Relaxed structures from a DFT study of these cases:
- bis(acetylacetonato)dicarbonylruthenium adsorbed on AlN(0001), with NH2 on three in four of the top Al atoms and NH3 on the rest
- the reaction Ru(acac)2(CO)2 → Ru(acac)2(CO)* + CO (Ru(acac)2(CO)2 = bis(acetylacetonato)dicarbonylruthenium) on AlN(0001), with NH2 on three in four of the top Al atoms and NH3 on the rest
- the reaction N-H* + Ru(acac)2(CO)2 → N-Ru(acac)(CO)2* + Hacac (Ru(acac)2(CO)2 = bis(acetylacetonato)dicarbonylruthenium) on AlN(0001), with NH2 on three in four of the top Al atoms and NH3 on the rest

They can include metastable forms and reference structures, such as a clean host or a free molecule. Learned potentials proposed many of the starting structures, and made any amorphous part.

A slab (Al48C12H50N60O6Ru), relaxed in r2SCAN+rVV10 with the first 57 atoms held:
177
Lattice="10.7517 0 0 -5.3759 9.3113 0 0 0 35" pbc="T T F"
H 1.787 0.009 6
H -0.886 1.552 6
H 1.786 3.095 6
H 7.163 3.113 6
H 4.49 4.656 6
H 1.787 6.216 6
H 7.163 6.199 6
H -0.885 7.759 6
H 1.787 9.303 6
N 7.169 0.002 7.022
N 4.48 1.552 7.023
N 9.854 1.552 7.022
N 1.793 3.106 7.022
N 7.169 3.103 7.022
N -0.896 4.656 7.023
N 4.478 4.656 7.022
N -3.583 6.209 7.023
N 1.793 6.206 7.022
N -0.897 7.76 7.023
N 4.48 7.759 7.023
N -3.583 9.31 7.023
Al 3.621 0.063 7.587
Al 0.896 1.552 7.617
Al 6.199 1.552 7.587
Al 3.62 3.04 7.587
Al -1.755 3.167 7.587
Al 0.823 4.656 7.587
Al 6.272 4.656 7.617
Al -1.755 6.144 7.587
Al 3.62 6.271 7.587
Al 0.896 7.76 7.617
Al 6.199 7.759 7.587
Al 3.621 9.248 7.587
N 3.584 0 9.482
N 8.96 0 9.482
N 0.896 1.552 9.482
N 6.272 1.552 9.482
N -1.792 3.104 9.482
N 3.584 3.104 9.482
N 0.896 4.656 9.482
N 6.272 4.656 9.482
N -1.792 6.208 9.482
N 3.584 6.208 9.482
N -4.48 7.759 9.482
N 0.896 7.759 9.482
Al 1.792 0 10.07
Al 7.168 0 10.07
Al -0.896 1.552 10.07
Al 4.48 1.552 10.07
Al 1.792 3.104 10.07
Al 7.168 3.104 10.07
Al -0.896 4.656 10.07
Al 4.48 4.656 10.07
Al -3.584 6.208 10.07
Al 1.792 6.208 10.07
Al -0.896 7.759 10.07
Al 4.48 7.759 10.07
N 1.789 0.006 11.948
N 1.788 3.1 11.948
N 4.485 4.654 11.948
N 1.791 6.213 11.948
N 7.165 6.202 11.947
N -0.889 7.759 11.947
N 7.166 -0.001 11.955
N -0.893 1.549 11.953
N 4.482 1.553 11.957
N 7.168 3.106 11.954
N -0.896 4.654 11.957
N 4.478 7.761 11.957
Al 8.956 0.004 12.572
Al 0.893 1.554 12.583
Al 6.277 1.554 12.572
Al 3.579 3.108 12.56
Al 8.959 3.097 12.568
Al 0.903 4.658 12.558
Al 6.272 4.654 12.583
Al -1.795 6.213 12.555
Al 3.583 6.2 12.558
Al -4.475 7.759 12.555
Al 0.898 7.761 12.583
Al -1.793 9.307 12.555
N 3.573 3.107 14.44
N 0.905 4.663 14.436
N -1.795 6.215 14.432
N 3.586 6.196 14.436
N -4.473 7.758 14.43
N -1.794 9.306 14.431
N 0.891 1.555 14.463
N 6.272 1.559 14.462
N -1.785 3.096 14.455
N 6.272 4.654 14.463
N 0.899 7.762 14.464
N 3.578 9.308 14.462
Al 4.468 1.551 14.98
Al -0.893 4.664 14.965
Al 4.487 7.749 14.973
Al 1.795 0 15.06
Al 7.157 0.003 15.096
Al 9.859 1.542 15.1
Al 1.781 3.107 15.075
Al 7.178 3.113 15.088
Al 4.483 4.646 15.074
Al -3.583 6.21 15.073
Al 1.799 6.215 15.069
Al -0.898 7.758 15.073
N 1.816 0.042 16.922
N 7.028 0.039 16.941
N 9.886 1.41 16.948
N 4.367 1.561 16.914
N 1.682 3.15 16.939
N 7.284 3.214 16.93
N 4.499 4.542 16.935
N -0.848 4.73 16.896
N 7.109 6.22 16.937
N 1.881 6.281 16.932
N -0.873 7.708 16.939
N 4.517 7.659 16.909
H 0.924 0.461 17.194
H 3.48 1.101 17.191
H 4.389 2.545 17.234
H -0.005 4.223 17.214
H 7.186 5.247 17.24
H -0.808 5.729 17.171
H 5.363 7.124 17.188
H 3.652 7.179 17.216
H -0.071 8.271 17.229
H 5.147 1.042 17.318
H 1.611 2.224 17.346
H -1.695 4.308 17.284
H 5.329 4.956 17.344
H 1.095 6.786 17.327
H -3.589 8.429 17.338
H 4.57 8.601 17.3
H 7.135 0.928 17.408
H 9.062 1.049 17.41
H 7.983 2.642 17.386
H 2.514 3.536 17.374
H 3.739 5.047 17.377
H 1.813 5.364 17.361
H -2.848 6.666 17.381
H -1.66 8.179 17.372
H 6.455 3.232 17.507
H 2.036 8.624 17.531
H -0.442 2.1 17.555
H -0.293 6.231 19.305
H -4.501 9.086 19.304
H 0.664 4.73 19.413
O 6.02 2.055 19.576
H 4.998 7.937 19.778
C 0.075 5.451 19.977
C 5.764 8.61 20.161
C 6.928 2.155 20.275
O -1.207 3.521 20.415
O 9.376 0.767 20.594
C -1.069 4.761 20.665
H 0.71 5.942 20.718
H -4.233 8.042 20.703
C 10.513 0.367 21.008
Ru 8.306 2.27 21.507
C -1.876 5.524 21.52
H -1.637 6.577 21.587
C 0.467 0.835 22.124
H 1.423 0.367 22.312
C 7.82 5.069 22.311
O 7.409 3.868 22.434
C 7.362 1.068 22.56
H 6.017 6.108 22.764
O -0.985 2.538 22.939
C 0.094 1.866 22.992
C 7.043 6.056 23.137
H -3.271 7.051 23.111
O 6.773 0.324 23.205
H 1.307 3.308 23.973
H 1.916 1.646 24.141
C 1.021 2.262 24.105
H 6.993 5.704 24.168
H 0.489 2.195 25.056

A slab (Al48C12H50N60O6Ru), relaxed in r2SCAN+rVV10 with the first 57 atoms held:
177
Lattice="10.7517 0 0 -5.3759 9.3113 0 0 0 35" pbc="T T F"
H 1.787 0.009 6
H -0.886 1.552 6
H 1.786 3.095 6
H 7.163 3.113 6
H 4.49 4.656 6
H 1.787 6.216 6
H 7.163 6.199 6
H -0.885 7.759 6
H 1.787 9.303 6
N 7.169 0.002 7.022
N 4.48 1.552 7.023
N 9.854 1.552 7.022
N 1.793 3.106 7.022
N 7.169 3.103 7.022
N -0.896 4.656 7.023
N 4.478 4.656 7.022
N -3.583 6.209 7.023
N 1.793 6.206 7.022
N -0.897 7.76 7.023
N 4.48 7.759 7.023
N -3.583 9.31 7.023
Al 3.621 0.063 7.587
Al 0.896 1.552 7.617
Al 6.199 1.552 7.587
Al 3.62 3.04 7.587
Al -1.755 3.167 7.587
Al 0.823 4.656 7.587
Al 6.272 4.656 7.617
Al -1.755 6.144 7.587
Al 3.62 6.271 7.587
Al 0.896 7.76 7.617
Al 6.199 7.759 7.587
Al 3.621 9.248 7.587
N 3.584 0 9.482
N 8.96 0 9.482
N 0.896 1.552 9.482
N 6.272 1.552 9.482
N -1.792 3.104 9.482
N 3.584 3.104 9.482
N 0.896 4.656 9.482
N 6.272 4.656 9.482
N -1.792 6.208 9.482
N 3.584 6.208 9.482
N -4.48 7.759 9.482
N 0.896 7.759 9.482
Al 1.792 0 10.07
Al 7.168 0 10.07
Al -0.896 1.552 10.07
Al 4.48 1.552 10.07
Al 1.792 3.104 10.07
Al 7.168 3.104 10.07
Al -0.896 4.656 10.07
Al 4.48 4.656 10.07
Al -3.584 6.208 10.07
Al 1.792 6.208 10.07
Al -0.896 7.759 10.07
Al 4.48 7.759 10.07
N 1.798 0.01 11.948
N -0.89 1.554 11.947
N 7.17 3.108 11.947
N 4.479 4.652 11.945
N -3.583 6.205 11.948
N 4.475 1.549 11.959
N 1.786 3.103 11.951
N -0.894 4.656 11.962
N 1.788 6.215 11.955
N -0.892 7.757 11.952
N 4.482 7.756 11.95
N 1.785 9.305 11.955
Al 8.962 0.004 12.546
Al -4.47 7.767 12.549
Al 0.898 1.553 12.587
Al 6.273 1.558 12.555
Al -1.79 3.099 12.567
Al 3.574 3.107 12.566
Al 0.903 4.658 12.573
Al 6.267 4.656 12.569
Al -1.792 6.212 12.566
Al 3.582 6.2 12.559
Al 0.887 7.757 12.594
Al -1.79 9.3 12.574
N 6.273 1.568 14.432
N 3.568 3.099 14.446
N 6.261 4.657 14.435
N 3.587 6.202 14.44
N -4.466 7.779 14.417
N 3.588 9.31 14.417
N 0.897 1.552 14.464
N -1.783 3.101 14.455
N 0.903 4.671 14.458
N -1.792 6.213 14.453
N 0.875 7.762 14.492
N -1.776 9.287 14.469
Al 4.492 7.761 14.949
Al 7.177 0.014 15.029
Al 4.484 1.554 14.972
Al -0.896 4.658 14.988
Al 7.149 6.214 15.042
Al 1.799 0.009 15.089
Al 9.858 1.537 15.091
Al 1.775 3.109 15.099
Al 7.176 3.122 15.067
Al 4.481 4.646 15.079
Al 1.806 6.221 15.093
Al -0.91 7.743 15.117
N 1.92 0.149 16.925
N 7.201 0.184 16.865
N -0.82 1.424 16.944
N 4.397 1.573 16.9
N 7.171 3.065 16.908
N 1.651 3.168 16.93
N 4.444 4.478 16.92
N -0.835 4.761 16.933
N 6.937 6.22 16.858
N 1.727 6.291 16.934
O -1.131 7.567 16.919
N 4.577 7.763 16.875
H 3.476 1.138 17.145
H 7.22 1.198 17.072
H 5.446 7.212 17.108
H 4.432 2.561 17.195
H 0.007 5.327 17.157
H 4.653 8.743 17.196
H -0.063 2.003 17.301
H 6.304 3.407 17.312
H 3.53 4.237 17.287
H 6.894 5.294 17.258
H 3.762 7.307 17.281
H 2.627 9.097 17.335
H 1.072 0.438 17.397
H 5.125 1.068 17.391
H -0.688 3.847 17.353
H -1.636 5.213 17.372
H 1.372 7.095 17.43
H 9.095 1.642 17.468
H 1.945 2.404 17.52
H 7.921 3.423 17.477
H 1.556 4.008 17.477
H 4.882 5.153 17.534
H 2.366 5.806 17.548
H -3.201 6.755 17.455
H -3.078 8.703 17.477
H 0.751 8.927 17.796
C -0.935 7.709 18.217
N 0.064 8.509 18.531
O -2.777 5.099 19.388
H 0.18 8.707 19.516
H 4.876 9.064 19.49
H 7.066 2.798 19.551
H 5.351 3.28 19.657
C 6.763 4.919 19.75
O -3.645 7.881 19.795
Ru -1.804 6.867 19.92
C 5.988 7.294 19.94
C 6.363 3.492 20.007
C 5.79 5.909 19.96
H 3.856 7.698 20.038
O 0.821 5.477 20.136
C -0.207 6.018 20.082
H 4.791 5.559 20.192
C 4.812 8.207 20.163
O -1.201 8.621 20.819
H 6.38 3.34 21.09
H 4.868 8.6 21.182
H 3.789 1.764 21.663
O -2.585 6.184 21.771
C -1.532 8.975 22
H 5.349 1.16 22.201
C 4.272 1.062 22.348
C -2.675 6.896 22.808
C -2.216 8.218 22.95
H 4.022 1.332 23.371
H 6.42 5.878 23.668
H -2.395 8.695 23.904
C -3.347 6.23 23.979
H -2.769 5.35 24.268
H -3.449 6.89 24.838

A slab (Al48C12H50N60O6Ru), relaxed in r2SCAN+rVV10 with the first 57 atoms held:
177
Lattice="10.7517 0 0 -5.3759 9.3113 0 0 0 35" pbc="T T F"
H 1.787 0.009 6
H -0.886 1.552 6
H 1.786 3.095 6
H 7.163 3.113 6
H 4.49 4.656 6
H 1.787 6.216 6
H 7.163 6.199 6
H -0.885 7.759 6
H 1.787 9.303 6
N 7.169 0.002 7.022
N 4.48 1.552 7.023
N 9.854 1.552 7.022
N 1.793 3.106 7.022
N 7.169 3.103 7.022
N -0.896 4.656 7.023
N 4.478 4.656 7.022
N -3.583 6.209 7.023
N 1.793 6.206 7.022
N -0.897 7.76 7.023
N 4.48 7.759 7.023
N -3.583 9.31 7.023
Al 3.621 0.063 7.587
Al 0.896 1.552 7.617
Al 6.199 1.552 7.587
Al 3.62 3.04 7.587
Al -1.755 3.167 7.587
Al 0.823 4.656 7.587
Al 6.272 4.656 7.617
Al -1.755 6.144 7.587
Al 3.62 6.271 7.587
Al 0.896 7.76 7.617
Al 6.199 7.759 7.587
Al 3.621 9.248 7.587
N 3.584 0 9.482
N 8.96 0 9.482
N 0.896 1.552 9.482
N 6.272 1.552 9.482
N -1.792 3.104 9.482
N 3.584 3.104 9.482
N 0.896 4.656 9.482
N 6.272 4.656 9.482
N -1.792 6.208 9.482
N 3.584 6.208 9.482
N -4.48 7.759 9.482
N 0.896 7.759 9.482
Al 1.792 0 10.07
Al 7.168 0 10.07
Al -0.896 1.552 10.07
Al 4.48 1.552 10.07
Al 1.792 3.104 10.07
Al 7.168 3.104 10.07
Al -0.896 4.656 10.07
Al 4.48 4.656 10.07
Al -3.584 6.208 10.07
Al 1.792 6.208 10.07
Al -0.896 7.759 10.07
Al 4.48 7.759 10.07
N 1.791 0.007 11.946
N 7.161 6.203 11.945
N -0.89 7.758 11.945
N 7.164 0 11.952
N -0.892 1.548 11.953
N 4.48 1.554 11.958
N 1.787 3.102 11.951
N 7.168 3.108 11.952
N -0.894 4.653 11.957
N 4.483 4.651 11.951
N 1.794 6.213 11.95
N 4.478 7.759 11.958
Al -1.798 6.211 12.549
Al 8.954 0.003 12.569
Al 0.896 1.553 12.585
Al 6.277 1.556 12.568
Al 3.576 3.107 12.568
Al 8.96 3.095 12.567
Al 0.904 4.66 12.563
Al 6.27 4.654 12.582
Al 3.586 6.199 12.566
Al -4.474 7.763 12.553
Al 0.898 7.76 12.579
Al -1.793 9.305 12.554
N 0.905 4.674 14.447
N -1.805 6.21 14.422
N -4.47 7.769 14.429
N -1.79 9.3 14.429
N 0.896 1.553 14.465
N 6.274 1.564 14.454
N -1.784 3.093 14.452
N 3.565 3.101 14.453
N 6.27 4.654 14.46
N 3.599 6.193 14.45
N 0.896 7.761 14.456
N 3.571 9.307 14.456
Al 4.473 1.547 14.974
Al -0.896 4.664 14.958
Al 4.489 7.756 14.973
Al 1.802 0.004 15.068
Al 7.152 0.004 15.09
Al 9.858 1.537 15.093
Al 1.77 3.112 15.088
Al 7.176 3.114 15.091
Al 4.487 4.633 15.089
Al 1.809 6.227 15.077
Al 7.16 6.213 15.059
Al -0.898 7.746 15.055
N 7 0.045 16.94
N 1.883 0.078 16.933
N 9.897 1.385 16.938
N 4.429 1.467 16.904
N 1.586 3.162 16.931
N 7.31 3.209 16.936
N 4.536 4.444 16.928
N -0.929 4.742 16.886
N 7.049 6.23 16.921
N 1.953 6.369 16.913
N -0.867 7.628 16.918
N 4.588 7.743 16.906
H 5.221 0.885 17.205
H 3.533 1.019 17.189
H -1.828 4.339 17.181
H 7.055 5.26 17.232
H -0.873 5.743 17.167
H 5.423 7.181 17.177
H -0.03 8.117 17.231
H 4.701 8.715 17.219
H 1.045 0.558 17.256
H 4.523 2.409 17.291
H -0.152 4.186 17.256
H 3.72 7.347 17.277
H 7.209 0.902 17.431
H 7.983 2.612 17.394
H 1.796 4.026 17.41
H 3.688 4.176 17.406
H 2.605 5.751 17.372
H -2.895 6.638 17.379
H -1.624 8.135 17.363
H -3.547 8.483 17.384
H 1.993 8.558 17.442
H 9.081 1.095 17.453
H -0.328 2.072 17.463
H 1.901 2.393 17.508
H 6.469 3.28 17.495
H 5.062 5.07 17.524
H 1.138 6.462 17.505
H 8.083 4.401 19.112
H 0.211 9.125 19.246
H -1.512 9.048 19.6
O 2.47 5.006 19.668
H -2.187 6.005 19.738
C -2.557 5.014 20.003
C -0.522 9.047 20.056
C 3.229 4.519 20.382
O 6.109 4.087 20.53
O 4.361 1.954 20.584
H -0.343 8.107 20.576
H -1.815 4.54 20.654
C 6.886 5.074 20.734
C 5 0.92 20.966
Ru 4.38 3.738 21.601
C 6.641 6.155 21.59
H -3.359 6.932 21.608
C 5.819 0.803 22.097
H 0.899 9.147 22.257
C 5.557 6.312 22.456
C 2.9 3.26 22.617
O 4.583 5.507 22.626
C 6.149 1.812 23.008
O 5.709 3.006 23
H 4.598 8.125 23.014
O 1.98 2.965 23.236
H -4.392 8.172 23.217
C 5.476 7.546 23.309
H 8.02 2.118 23.966
H 7.399 0.463 24.149
C 7.122 1.514 24.113
H 5.335 7.256 24.351
H 6.688 1.815 25.067

A slab (Al48C12H50N60O6Ru), relaxed in r2SCAN+rVV10 with the first 57 atoms held:
177
Lattice="10.7517 0 0 -5.3759 9.3113 0 0 0 35" pbc="T T F"
H 1.787 0.009 6
H -0.886 1.552 6
H 1.786 3.095 6
H 7.163 3.113 6
H 4.49 4.656 6
H 1.787 6.216 6
H 7.163 6.199 6
H -0.885 7.759 6
H 1.787 9.303 6
N 7.169 0.002 7.022
N 4.48 1.552 7.023
N 9.854 1.552 7.022
N 1.793 3.106 7.022
N 7.169 3.103 7.022
N -0.896 4.656 7.023
N 4.478 4.656 7.022
N -3.583 6.209 7.023
N 1.793 6.206 7.022
N -0.897 7.76 7.023
N 4.48 7.759 7.023
N -3.583 9.31 7.023
Al 3.621 0.063 7.587
Al 0.896 1.552 7.617
Al 6.199 1.552 7.587
Al 3.62 3.04 7.587
Al -1.755 3.167 7.587
Al 0.823 4.656 7.587
Al 6.272 4.656 7.617
Al -1.755 6.144 7.587
Al 3.62 6.271 7.587
Al 0.896 7.76 7.617
Al 6.199 7.759 7.587
Al 3.621 9.248 7.587
N 3.584 0 9.482
N 8.96 0 9.482
N 0.896 1.552 9.482
N 6.272 1.552 9.482
N -1.792 3.104 9.482
N 3.584 3.104 9.482
N 0.896 4.656 9.482
N 6.272 4.656 9.482
N -1.792 6.208 9.482
N 3.584 6.208 9.482
N -4.48 7.759 9.482
N 0.896 7.759 9.482
Al 1.792 0 10.07
Al 7.168 0 10.07
Al -0.896 1.552 10.07
Al 4.48 1.552 10.07
Al 1.792 3.104 10.07
Al 7.168 3.104 10.07
Al -0.896 4.656 10.07
Al 4.48 4.656 10.07
Al -3.584 6.208 10.07
Al 1.792 6.208 10.07
Al -0.896 7.759 10.07
Al 4.48 7.759 10.07
N 1.791 0.005 11.94
N 1.791 3.105 11.947
N 4.485 4.655 11.948
N 7.163 6.201 11.944
N -0.886 7.759 11.948
N 9.855 1.547 11.957
N 4.487 1.553 11.959
N 7.16 3.102 11.951
N -0.894 4.657 11.95
N 1.791 6.215 11.954
N 4.476 7.765 11.963
N 1.791 9.306 11.956
Al -1.794 9.307 12.549
Al 8.947 0.003 12.585
Al 6.282 1.544 12.58
Al 0.9 1.555 12.567
Al 3.583 3.108 12.562
Al 8.952 3.106 12.552
Al 0.901 4.661 12.566
Al 6.27 4.653 12.583
Al -1.796 6.212 12.551
Al 3.585 6.2 12.564
Al -4.473 7.76 12.55
Al 0.899 7.762 12.595
N 0.903 1.56 14.438
N 3.583 3.101 14.442
N 8.948 3.116 14.422
N 0.899 4.67 14.449
N -1.801 6.216 14.421
N 3.599 6.196 14.441
N -4.467 7.764 14.423
N -1.801 9.309 14.42
N 8.94 0.002 14.497
N 6.286 1.527 14.478
N 6.272 4.649 14.463
N 0.898 7.766 14.484
Al 1.79 0.01 15.049
Al 4.477 1.542 14.972
Al -0.887 1.579 15.036
Al -0.901 4.667 14.978
Al 4.495 7.751 14.974
Al 1.789 3.114 15.072
Al 7.172 3.102 15.091
Al 4.486 4.641 15.088
Al 1.813 6.218 15.09
Al 7.166 6.207 15.059
Al -0.911 7.763 15.058
Al 1.78 9.293 15.154
N 1.818 0.137 16.9
N 4.413 1.513 16.895
N -0.835 1.736 16.876
N 1.682 3.221 16.91
N 7.22 3.154 16.95
N 4.52 4.497 16.93
N -0.985 4.79 16.905
N 7.055 6.231 16.919
N 1.961 6.341 16.903
N -0.919 7.698 16.897
N 4.632 7.725 16.893
O 6.963 0.006 16.969
H 0.029 2.236 17.114
H 5.466 7.135 17.134
H 3.511 1.079 17.171
H 9.186 2.374 17.179
H -1.865 4.359 17.227
H -0.974 5.8 17.162
H 1.043 0.669 17.277
H 5.155 0.954 17.311
H 4.493 2.469 17.256
H 6.324 3.506 17.286
H 1.718 4.154 17.303
H 7.063 5.295 17.312
H 3.763 7.368 17.299
H -0.055 8.034 17.305
H 4.794 8.656 17.26
H 7.336 2.271 17.433
H 3.661 4.228 17.39
H -0.209 4.323 17.369
H 2.639 5.817 17.434
H -2.922 6.696 17.379
H -1.625 8.206 17.416
H -3.537 8.592 17.44
H 5.019 5.145 17.523
H 1.242 6.666 17.528
H 2.089 2.566 17.559
H 9.132 0.748 17.917
C 1.874 9.211 18.261
N 8.472 0.269 18.586
H 2.062 1.204 19.251
O -0.109 5.981 19.54
H 8.715 0.216 19.563
O 4.366 0.332 19.577
C 0.226 7.093 19.603
C 4.051 1.497 19.983
C 2.573 1.767 20.032
H 2.336 2.829 19.959
Ru 0.808 8.775 19.97
H 7.733 3.84 20.083
C 4.931 2.514 20.382
C 6.301 2.382 20.645
H 4.494 3.489 20.555
O 6.946 1.287 20.652
O 2.581 7.987 20.676
H 2.195 1.406 20.993
C 7.114 3.607 20.956
H 6.497 4.475 21.182
H 4.273 6.174 21.49
H 7.792 3.402 21.784
C 2.76 7.619 21.885
H 4.889 7.774 21.867
O -0.059 8.676 21.894
C 4.127 7.041 22.139
C 1.85 7.698 22.939
C 0.545 8.229 22.908
H 4.269 6.742 23.175
H 2.199 7.34 23.897
H -1.149 7.69 24.08
C -0.24 8.284 24.192
H 4.824 0.003 24.372
H 0.326 7.922 25.047

A slab (Al48C12H50N60O6Ru), relaxed in r2SCAN+rVV10 with the first 57 atoms held:
177
Lattice="10.7517 0 0 -5.3759 9.3113 0 0 0 35" pbc="T T F"
H 1.787 0.009 6
H -0.886 1.552 6
H 1.786 3.095 6
H 7.163 3.113 6
H 4.49 4.656 6
H 1.787 6.216 6
H 7.163 6.199 6
H -0.885 7.759 6
H 1.787 9.303 6
N 7.169 0.002 7.022
N 4.48 1.552 7.023
N 9.854 1.552 7.022
N 1.793 3.106 7.022
N 7.169 3.103 7.022
N -0.896 4.656 7.023
N 4.478 4.656 7.022
N -3.583 6.209 7.023
N 1.793 6.206 7.022
N -0.897 7.76 7.023
N 4.48 7.759 7.023
N -3.583 9.31 7.023
Al 3.621 0.063 7.587
Al 0.896 1.552 7.617
Al 6.199 1.552 7.587
Al 3.62 3.04 7.587
Al -1.755 3.167 7.587
Al 0.823 4.656 7.587
Al 6.272 4.656 7.617
Al -1.755 6.144 7.587
Al 3.62 6.271 7.587
Al 0.896 7.76 7.617
Al 6.199 7.759 7.587
Al 3.621 9.248 7.587
N 3.584 0 9.482
N 8.96 0 9.482
N 0.896 1.552 9.482
N 6.272 1.552 9.482
N -1.792 3.104 9.482
N 3.584 3.104 9.482
N 0.896 4.656 9.482
N 6.272 4.656 9.482
N -1.792 6.208 9.482
N 3.584 6.208 9.482
N -4.48 7.759 9.482
N 0.896 7.759 9.482
Al 1.792 0 10.07
Al 7.168 0 10.07
Al -0.896 1.552 10.07
Al 4.48 1.552 10.07
Al 1.792 3.104 10.07
Al 7.168 3.104 10.07
Al -0.896 4.656 10.07
Al 4.48 4.656 10.07
Al -3.584 6.208 10.07
Al 1.792 6.208 10.07
Al -0.896 7.759 10.07
Al 4.48 7.759 10.07
N 1.791 0.007 11.946
N 7.163 6.203 11.945
N -0.889 7.757 11.946
N -0.892 1.548 11.951
N 4.481 1.554 11.958
N 1.787 3.103 11.951
N 7.168 3.108 11.952
N -0.895 4.654 11.958
N 4.484 4.651 11.951
N 1.793 6.213 11.95
N 4.478 7.759 11.958
N 1.787 9.31 11.952
Al 8.953 0.004 12.567
Al 0.895 1.554 12.583
Al 6.278 1.556 12.568
Al 3.576 3.107 12.567
Al 8.96 3.095 12.565
Al 0.903 4.661 12.566
Al 6.271 4.654 12.583
Al -1.798 6.212 12.553
Al 3.585 6.199 12.563
Al -4.473 7.762 12.552
Al 0.898 7.76 12.582
Al -1.792 9.305 12.553
N -1.783 3.092 14.448
N -1.805 6.211 14.429
N 3.595 6.193 14.446
N -4.469 7.767 14.426
N -1.788 9.299 14.428
N 0.895 1.553 14.463
N 6.275 1.564 14.453
N 3.564 3.1 14.453
N 0.902 4.674 14.452
N 6.27 4.655 14.462
N 0.897 7.76 14.462
N 3.571 9.308 14.452
Al 4.475 1.547 14.972
Al -0.901 4.661 14.964
Al 4.489 7.756 14.961
Al 1.802 0.003 15.059
Al 7.154 0.006 15.094
Al 9.857 1.538 15.092
Al 1.768 3.11 15.087
Al 7.181 3.112 15.09
Al 4.484 4.635 15.084
Al 1.81 6.225 15.082
Al 7.159 6.213 15.068
Al -0.897 7.749 15.061
N 1.871 0.096 16.922
N 7.002 0.054 16.939
N 9.893 1.388 16.939
N 4.419 1.466 16.901
N 1.58 3.167 16.931
N 7.286 3.227 16.93
N 4.525 4.467 16.921
N -0.947 4.74 16.891
N 7.044 6.241 16.932
N 1.952 6.362 16.925
N -0.86 7.648 16.928
N 4.571 7.753 16.889
H 1.018 0.575 17.212
H 5.206 0.886 17.218
H 3.517 1.023 17.176
H -1.842 4.347 17.212
H -0.884 5.742 17.159
H 5.406 7.2 17.174
H 3.699 7.354 17.249
H -0.03 8.159 17.232
H 4.667 8.731 17.192
H 4.513 2.407 17.288
H -0.17 4.192 17.269
H 7.069 5.273 17.253
H 7.176 0.915 17.437
H 9.053 1.135 17.439
H 6.415 3.341 17.431
H 1.801 4.037 17.393
H 3.701 4.166 17.42
H 2.6 5.738 17.387
H -2.916 6.67 17.397
H -1.625 8.143 17.374
H -3.558 8.51 17.391
H -0.36 2.102 17.457
H 1.889 2.399 17.512
H 7.921 2.653 17.466
H 5.062 5.087 17.511
H 1.13 6.478 17.502
H 1.979 8.58 17.47
H 0.086 0.18 19.174
H -0.562 6.511 19.169
O 5.525 2.835 19.615
H 0.445 5.113 19.599
H 4.307 8.352 19.849
C -0.206 5.889 19.999
C 5.105 9.05 20.109
C 6.451 2.854 20.296
O -1.593 4.038 20.441
O 8.816 1.304 20.575
H -4.824 8.517 20.581
C -1.371 5.262 20.709
H 0.354 6.538 20.673
C 9.933 0.836 20.973
Ru 7.845 2.855 21.517
C -2.116 6.062 21.586
H -1.806 7.094 21.673
C -0.075 1.249 22.086
H 0.856 0.726 22.256
C -3.2 5.666 22.371
O 7.058 4.494 22.472
C 6.831 1.698 22.554
O -1.427 3.009 22.949
H 5.825 6.817 22.853
C -0.384 2.281 22.977
O 6.199 0.98 23.187
C 6.847 6.69 23.216
H -3.399 7.653 23.202
H 0.896 3.643 23.986
H 1.443 1.955 24.092
C 0.572 2.606 24.088
H 6.78 6.326 24.242
H 0.051 2.529 25.044
